Relaxed surfaces of Pd14Ge5IrTe6 (Cm)

Miller indices refer to the conventional cell with roughly a = 6.7 Å, b = 11.6 Å, c = 13.1 Å, beta = 101.9°. A slab's termination, or an adsorbate's site, needn't be the most stable one. Unless it was free, the lattice is the bulk crystal's, which may come from another functional.

A (001) slab with H added as an adsorbate (5 Ge, 1 H, 1 Ir, 14 Pd and 6 Te atoms), relaxed in RPBE with the first 15 atoms held:
27
Lattice="6.7505 0 0 3.3649 5.8521 0 0 0 24.5948" pbc="T T F"
Te 1.907 0.408 5.864
Te 8.811 4.402 5.864
Te 5.333 2.449 7.037
Pd 4.001 0.108 7.482
Pd 8.027 2.437 7.482
Ir 4.059 4.653 7.541
Pd 6.235 0.892 9.182
Ge 1.953 0.407 9.282
Pd 3.58 2.36 9.29
Pd 6.285 3.925 9.29
Ge 8.789 4.362 9.282
Pd 4.065 0.066 11.029
Ge 5.385 2.361 11.045
Pd 8.032 2.361 11.029
Pd 4.024 4.712 11.045
Ge 8.744 4.323 12.746
Ge 2.008 0.452 12.802
Pd 6.267 0.834 12.841
Pd 6.197 3.963 12.849
Pd 3.641 2.357 12.886
Pd 8.039 2.496 14.456
Pd 7.561 5.842 14.623
Pd 3.927 4.679 14.702
Te 5.423 2.421 15.041
Te 2.053 0.562 16.105
Te 8.849 4.627 16.691
H 5.951 0.238 17.445

A (001) slab with H added as an adsorbate (5 Ge, 1 H, 1 Ir, 14 Pd and 6 Te atoms), relaxed in RPBE with the first 15 atoms held:
27
Lattice="6.7505 0 0 3.3649 5.8521 0 0 0 24.5948" pbc="T T F"
Te 1.959 0.442 5.856
Te 8.756 4.374 5.856
Te 5.37 2.386 7.062
Pd 4.012 0.082 7.522
Pd 8.044 2.415 7.522
Pd 4.043 4.679 7.545
Pd 6.255 0.856 9.214
Pd 3.594 2.371 9.291
Pd 6.268 3.918 9.291
Ge 2.003 0.437 9.377
Ge 8.738 4.334 9.377
Ge 5.385 2.361 11.05
Pd 4.024 4.712 11.049
Pd 4.065 0.066 11.065
Pd 8.032 2.361 11.065
Ge 1.998 0.408 12.795
Ge 8.766 4.323 12.795
Pd 6.237 0.887 12.924
Pd 3.607 2.37 12.889
Pd 6.262 3.908 12.89
Ir 4.034 4.691 14.58
Pd 4.007 0.108 14.665
H 6.6 0.258 14.663
Pd 8.025 2.433 14.664
Te 5.322 2.471 15.216
Te 1.987 0.405 16.297
Te 8.772 4.331 16.299

A (001) slab (5 Ge, 1 Ir, 14 Pd and 6 Te atoms), relaxed in RPBE with the first 15 atoms held:
26
Lattice="6.7505 0 0 3.3649 5.8521 0 0 0 24.5948" pbc="T T F"
Te 1.959 0.442 5.856
Te 8.756 4.374 5.856
Te 5.37 2.386 7.062
Pd 4.012 0.082 7.522
Pd 8.044 2.415 7.522
Pd 4.043 4.679 7.545
Pd 6.255 0.856 9.214
Pd 3.594 2.371 9.291
Pd 6.268 3.918 9.291
Ge 2.003 0.437 9.377
Ge 8.738 4.334 9.377
Ge 5.385 2.361 11.05
Pd 4.024 4.712 11.049
Pd 4.065 0.066 11.065
Pd 8.032 2.361 11.065
Pd 3.589 2.351 12.84
Ge 8.782 4.354 12.825
Ge 1.958 0.405 12.868
Pd 6.247 0.89 12.926
Pd 6.269 3.927 12.85
Pd 4.039 0.103 14.646
Pd 8.041 2.455 14.646
Ir 4.011 4.625 14.594
Te 5.35 2.454 15.087
Te 1.92 0.389 16.23
Te 8.796 4.402 16.294

A (001) slab with S added as an adsorbate (5 Ge, 1 Ir, 14 Pd, 1 S and 6 Te atoms), relaxed in RPBE with the first 15 atoms held:
27
Lattice="6.7505 0 0 3.3649 5.8521 0 0 0 24.5948" pbc="T T F"
Te 1.907 0.408 5.864
Te 8.811 4.402 5.864
Te 5.333 2.449 7.037
Pd 4.001 0.108 7.482
Pd 8.027 2.437 7.482
Ir 4.059 4.653 7.541
Pd 6.235 0.892 9.182
Ge 1.953 0.407 9.282
Pd 3.58 2.36 9.29
Pd 6.285 3.925 9.29
Ge 8.789 4.362 9.282
Pd 4.065 0.066 11.029
Ge 5.385 2.361 11.045
Pd 8.032 2.361 11.029
Pd 4.024 4.712 11.045
Ge 8.731 4.315 12.723
Ge 2.013 0.439 12.824
Pd 6.296 0.849 12.835
Pd 3.624 2.325 12.876
Pd 6.197 3.957 12.867
Pd 8.034 2.537 14.538
Pd 3.814 4.612 14.663
Pd 7.669 5.761 14.683
Te 5.377 2.402 15.025
Te 1.86 0.5 16.169
Te 8.85 4.553 16.77
S 6.737 0.433 17.97

A (001) slab with S added as an adsorbate (5 Ge, 1 Ir, 14 Pd, 1 S and 6 Te atoms), relaxed in RPBE with the first 15 atoms held:
27
Lattice="6.7505 0 0 3.3649 5.8521 0 0 0 24.5948" pbc="T T F"
Te 1.959 0.442 5.856
Te 8.756 4.374 5.856
Te 5.37 2.386 7.062
Pd 4.012 0.082 7.522
Pd 8.044 2.415 7.522
Pd 4.043 4.679 7.545
Pd 6.255 0.856 9.214
Pd 3.594 2.371 9.291
Pd 6.268 3.918 9.291
Ge 2.003 0.437 9.377
Ge 8.738 4.334 9.377
Ge 5.385 2.361 11.05
Pd 4.024 4.712 11.049
Pd 4.065 0.066 11.065
Pd 8.032 2.361 11.065
Ge 8.768 4.335 12.791
Ge 1.99 0.423 12.905
Pd 6.296 0.882 12.883
Pd 3.617 2.326 12.875
Pd 6.194 3.95 12.881
Pd 8.036 2.579 14.601
Ir 3.819 4.573 14.69
Pd 7.581 5.841 14.661
Te 5.344 2.475 15.076
Te 1.726 0.457 16.204
Te 8.848 4.553 16.635
S 6.679 0.428 18.019

A (001) slab with S added as an adsorbate (5 Ge, 1 Ir, 14 Pd, 1 S and 6 Te atoms), relaxed in RPBE with the first 15 atoms held:
27
Lattice="6.7505 0 0 3.3649 5.8521 0 0 0 24.5948" pbc="T T F"
Te 1.907 0.408 5.864
Te 8.811 4.402 5.864
Te 5.333 2.449 7.037
Pd 4.001 0.108 7.482
Pd 8.027 2.437 7.482
Ir 4.059 4.653 7.541
Pd 6.235 0.892 9.182
Ge 1.953 0.407 9.282
Pd 3.58 2.36 9.29
Pd 6.285 3.925 9.29
Ge 8.789 4.362 9.282
Pd 4.065 0.066 11.029
Ge 5.385 2.361 11.045
Pd 8.032 2.361 11.029
Pd 4.024 4.712 11.045
Ge 1.997 0.431 12.795
Ge 8.736 4.33 12.765
Pd 6.246 0.862 12.85
Pd 3.6 2.354 12.874
Pd 6.246 3.953 12.857
Pd 8.033 2.352 14.573
Pd 4.015 4.706 14.591
Pd 7.896 5.578 14.908
Te 5.351 2.383 15.003
Te 2.325 3.842 16.509
Te 1.28 0.535 16.623
S 3.582 0.141 17.126

A (001) slab with S added as an adsorbate (5 Ge, 1 Ir, 14 Pd, 1 S and 6 Te atoms), relaxed in RPBE with the first 15 atoms held:
27
Lattice="6.7505 0 0 3.3649 5.8521 0 0 0 24.5948" pbc="T T F"
Te 1.959 0.442 5.856
Te 8.756 4.374 5.856
Te 5.37 2.386 7.062
Pd 4.012 0.082 7.522
Pd 8.044 2.415 7.522
Pd 4.043 4.679 7.545
Pd 6.255 0.856 9.214
Pd 3.594 2.371 9.291
Pd 6.268 3.918 9.291
Ge 2.003 0.437 9.377
Ge 8.738 4.334 9.377
Ge 5.385 2.361 11.05
Pd 4.024 4.712 11.049
Pd 4.065 0.066 11.065
Pd 8.032 2.361 11.065
Ge 1.963 0.437 12.808
Pd 6.301 3.934 12.798
Pd 6.172 0.839 12.934
Pd 3.634 2.398 12.872
Ge 8.791 4.323 12.891
Pd 8.019 2.307 14.522
Ir 4.261 4.766 14.598
Pd 3.837 0.171 14.735
Te 5.379 2.432 15.133
Te 8.831 4.332 16.048
Te 5.422 5.744 16.721
S 5.916 3.846 18.006
